Relaxed structures: CrRh8

The outermost plane of Rh on both faces of a (100) film of CrRh8 was replaced by Co, Ir or Au. The film has 18 atoms in its cell. They relaxed, at the in-plane lattice that an earlier step gave it.

A (100) film of CrRh8, about 8 Å thick ({110} on the underlying cubic axes), relaxed in PBEsol:
18
Lattice="7.9783 0 0 0 3.7485 0 0 0 19.7132" pbc="T T F"
Rh 0 0 6.612
Rh 2.726 0 6.637
Rh 5.253 0 6.637
Rh 1.366 1.874 7.854
Rh 6.612 1.874 7.854
Cr 3.989 1.874 7.967
Rh 2.707 0 9.134
Rh 5.272 0 9.134
Rh 0 0 9.184
Rh 3.989 1.874 10.529
Rh 1.282 1.874 10.579
Rh 6.696 1.874 10.579
Cr 0 0 11.746
Rh 2.623 0 11.859
Rh 5.355 0 11.859
Rh 1.263 1.874 13.076
Rh 3.989 1.874 13.101
Rh 6.715 1.874 13.076

A (100) film of CrRh8, about 8 Å thick ({110} on the underlying cubic axes), with Co for the outermost Rh, spin-polarized, relaxed in PBEsol (doubtful):
18
Lattice="7.9783 0 0 0 3.7485 0 0 0 19.4912" pbc="T T F"
Co 0 0 6.624
Co 2.726 0 6.657
Co 5.252 0 6.657
Rh 1.374 1.874 7.62
Rh 6.604 1.874 7.62
Cr 3.989 1.874 7.843
Rh 0 0 9.069
Rh 2.689 0 9.055
Rh 5.289 0 9.055
Rh 1.3 1.874 10.436
Rh 3.989 1.874 10.422
Rh 6.678 1.874 10.436
Cr 0 0 11.648
Rh 2.615 0 11.871
Rh 5.364 0 11.871
Co 1.263 1.874 12.834
Co 6.716 1.874 12.834
Co 3.989 1.874 12.867

A (100) film of CrRh8, about 8 Å thick ({110} on the underlying cubic axes), with Ir for the outermost Rh, relaxed in PBEsol:
18
Lattice="7.9783 0 0 0 3.7485 0 0 0 19.4912" pbc="T T F"
Ir 0 0 6.513
Ir 2.732 0 6.527
Ir 5.246 0 6.527
Rh 1.355 1.874 7.711
Rh 6.623 1.874 7.711
Cr 3.989 1.874 7.771
Rh 2.699 0 9.042
Rh 5.279 0 9.042
Rh 0 0 9.103
Rh 1.29 1.874 10.449
Rh 3.989 1.874 10.389
Rh 6.688 1.874 10.449
Cr 0 0 11.721
Rh 2.634 0 11.78
Rh 5.344 0 11.78
Ir 1.257 1.874 12.964
Ir 3.989 1.874 12.979
Ir 6.721 1.874 12.964

A (100) film of CrRh8, about 8 Å thick ({110} on the underlying cubic axes), with Au for the outermost Rh, spin-polarized, relaxed in PBEsol:
18
Lattice="7.9783 0 0 0 3.7485 0 0 0 19.4912" pbc="T T F"
Au 0 0 6.283
Au 2.682 0 6.25
Au 5.296 0 6.25
Rh 1.378 1.874 7.774
Rh 6.601 1.874 7.774
Cr 3.989 1.874 7.91
Rh 2.704 0 9.004
Rh 5.274 0 9.004
Rh 0 0 9.125
Rh 3.989 1.874 10.366
Rh 1.285 1.874 10.488
Rh 6.693 1.874 10.488
Cr 0 0 11.581
Rh 2.612 0 11.717
Rh 5.367 0 11.717
Au 1.307 1.874 13.241
Au 3.989 1.874 13.209
Au 6.671 1.874 13.241
